Relaxed structures: Nb5Cr4Fe

Films of Nb5Cr4Fe with (110) faces were cut to different thicknesses. Each has the bulk's composition, and bare surfaces. The in-plane lattice was held at the bulk's, and all atoms relaxed.

Nb5Cr4Fe (P4/mmm), spin-polarized, relaxed in PBEsol:
{"group": "P4/mmm", "cell": {"a": 3.054, "c": 15.268}, "sites": [["Cr", "2h", 0.5, 0.5, 0.1002], ["Cr", "2h", 0.5, 0.5, 0.3022], ["Fe", "1d", 0.5, 0.5, 0.5], ["Nb", "1a", 0, 0, 0], ["Nb", "2g", 0, 0, 0.2015], ["Nb", "2g", 0, 0, 0.4009]]}

The (110) surface of Nb5Cr4Fe (P4/mmm), 4.3 Å film, spin-polarized, relaxed in r2SCAN:
20
Lattice="15.4245 0 0 0 4.383 0 0 0 15.1598" pbc="T T F"
Nb 3.107 2.191 6.387
Nb 6.179 2.191 6.42
Nb 9.245 2.191 6.42
Nb 12.317 2.191 6.387
Nb 0 2.191 6.493
Cr 1.604 0 6.663
Cr 4.68 0 6.662
Fe 7.712 0 6.743
Cr 10.744 0 6.662
Cr 13.821 0 6.663
Fe 7.712 2.191 8.417
Cr 1.604 2.191 8.497
Cr 4.68 2.191 8.498
Cr 10.744 2.191 8.498
Cr 13.821 2.191 8.497
Nb 0 0 8.667
Nb 6.179 0 8.74
Nb 9.245 0 8.74
Nb 3.107 0 8.773
Nb 12.317 0 8.773

The (110) surface of Nb5Cr4Fe (P4/mmm), 4.3 Å film, spin-polarized, relaxed in PBEsol:
20
Lattice="15.2675 0 0 0 4.3196 0 0 0 15.1598" pbc="T T F"
Nb 0 2.16 6.487
Nb 3.09 2.16 6.479
Nb 6.138 2.16 6.47
Nb 9.129 2.16 6.47
Nb 12.177 2.16 6.479
Cr 1.545 0 6.725
Cr 4.627 0 6.726
Cr 10.64 0 6.726
Cr 13.723 0 6.725
Fe 7.634 0 6.797
Cr 1.545 2.16 8.435
Cr 4.627 2.16 8.434
Fe 7.634 2.16 8.362
Cr 10.64 2.16 8.434
Cr 13.723 2.16 8.435
Nb 0 0 8.672
Nb 3.09 0 8.681
Nb 6.138 0 8.689
Nb 9.129 0 8.689
Nb 12.177 0 8.681

The (110) surface of Nb5Cr4Fe (P4/mmm), 6.5 Å film, spin-polarized, relaxed in r2SCAN:
30
Lattice="15.4245 0 0 0 4.383 0 0 0 17.3195" pbc="T T F"
Nb 0 2.191 6.428
Nb 3.105 2.191 6.407
Nb 6.167 2.191 6.412
Nb 9.258 2.191 6.412
Nb 12.319 2.191 6.407
Cr 4.689 0 6.549
Cr 10.735 0 6.549
Cr 1.558 0 6.551
Fe 7.712 0 6.621
Cr 13.866 0 6.551
Nb 0 0 8.66
Nb 3.103 0 8.66
Nb 6.2 0 8.66
Nb 9.225 0 8.66
Nb 12.322 0 8.66
Cr 1.552 2.191 8.66
Cr 4.648 2.191 8.66
Fe 7.712 2.191 8.66
Cr 10.776 2.191 8.66
Cr 13.872 2.191 8.66
Fe 7.712 0 10.698
Cr 1.558 0 10.768
Cr 4.689 0 10.77
Cr 10.735 0 10.77
Cr 13.866 0 10.768
Nb 0 2.191 10.892
Nb 3.105 2.191 10.912
Nb 6.167 2.191 10.908
Nb 9.258 2.191 10.908
Nb 12.319 2.191 10.912

The (110) surface of Nb5Cr4Fe (P4/mmm), 6.5 Å film, spin-polarized, relaxed in PBEsol:
30
Lattice="15.2675 0 0 0 4.3196 0 0 0 17.3195" pbc="T T F"
Nb 0 2.16 6.483
Nb 3.08 2.16 6.467
Nb 6.114 2.16 6.472
Nb 9.154 2.16 6.472
Nb 12.188 2.16 6.467
Cr 1.542 0 6.609
Cr 4.604 0 6.605
Cr 10.663 0 6.605
Cr 13.726 0 6.609
Fe 7.634 0 6.71
Nb 0 0 8.66
Nb 3.073 0 8.66
Nb 6.132 0 8.66
Nb 9.136 0 8.66
Nb 12.194 0 8.66
Cr 1.534 2.16 8.66
Cr 4.631 2.16 8.66
Fe 7.634 2.16 8.66
Cr 10.637 2.16 8.66
Cr 13.733 2.16 8.66
Fe 7.634 0 10.609
Cr 1.542 0 10.711
Cr 4.604 0 10.714
Cr 10.663 0 10.714
Cr 13.726 0 10.711
Nb 0 2.16 10.836
Nb 6.114 2.16 10.848
Nb 9.154 2.16 10.848
Nb 3.08 2.16 10.853
Nb 12.188 2.16 10.853

The (110) surface of Nb5Cr4Fe (P4/mmm), 8.6 Å film, spin-polarized, relaxed in r2SCAN:
40
Lattice="15.4245 0 0 0 4.383 0 0 0 19.4793" pbc="T T F"
Nb 0 2.191 6.423
Nb 3.116 2.191 6.394
Nb 6.167 2.191 6.399
Nb 9.258 2.191 6.399
Nb 12.309 2.191 6.394
Cr 1.563 0 6.516
Cr 4.699 0 6.519
Cr 10.725 0 6.519
Cr 13.861 0 6.516
Fe 7.712 0 6.595
Cr 1.554 2.191 8.601
Cr 4.658 2.191 8.592
Fe 7.712 2.191 8.57
Cr 10.767 2.191 8.592
Cr 13.871 2.191 8.601
Nb 0 0 8.667
Nb 3.114 0 8.669
Nb 6.201 0 8.66
Nb 9.223 0 8.66
Nb 12.311 0 8.669
Nb 0 2.191 10.812
Nb 3.114 2.191 10.81
Nb 6.201 2.191 10.819
Nb 9.223 2.191 10.819
Nb 12.311 2.191 10.81
Cr 1.554 0 10.878
Cr 4.658 0 10.888
Fe 7.712 0 10.909
Cr 10.767 0 10.888
Cr 13.871 0 10.878
Fe 7.712 2.191 12.885
Cr 1.563 2.191 12.963
Cr 4.699 2.191 12.96
Cr 10.725 2.191 12.96
Cr 13.861 2.191 12.963
Nb 0 0 13.056
Nb 3.116 0 13.086
Nb 6.167 0 13.08
Nb 9.258 0 13.08
Nb 12.309 0 13.086

The (110) surface of Nb5Cr4Fe (P4/mmm), 8.6 Å film, spin-polarized, relaxed in PBEsol:
40
Lattice="15.2675 0 0 0 4.3196 0 0 0 19.4793" pbc="T T F"
Nb 0 2.16 6.507
Nb 3.067 2.16 6.501
Nb 6.105 2.16 6.506
Nb 9.162 2.16 6.506
Nb 12.2 2.16 6.501
Cr 1.518 0 6.625
Cr 4.588 0 6.624
Cr 10.68 0 6.624
Cr 13.749 0 6.625
Fe 7.634 0 6.738
Cr 1.532 2.16 8.632
Cr 4.613 2.16 8.625
Fe 7.634 2.16 8.645
Cr 10.654 2.16 8.625
Cr 13.736 2.16 8.632
Nb 0 0 8.66
Nb 3.071 0 8.659
Nb 6.124 0 8.663
Nb 9.144 0 8.663
Nb 12.197 0 8.659
Cr 1.532 0 10.847
Fe 7.634 0 10.834
Cr 13.736 0 10.847
Nb 0 2.16 10.819
Nb 3.071 2.16 10.821
Nb 6.124 2.16 10.816
Nb 9.144 2.16 10.816
Nb 12.197 2.16 10.821
Cr 4.613 0 10.854
Cr 10.654 0 10.854
Fe 7.634 2.16 12.741
Cr 1.518 2.16 12.854
Cr 4.588 2.16 12.855
Cr 10.68 2.16 12.855
Cr 13.749 2.16 12.854
Nb 0 0 12.973
Nb 3.067 0 12.978
Nb 6.105 0 12.974
Nb 9.162 0 12.974
Nb 12.2 0 12.978
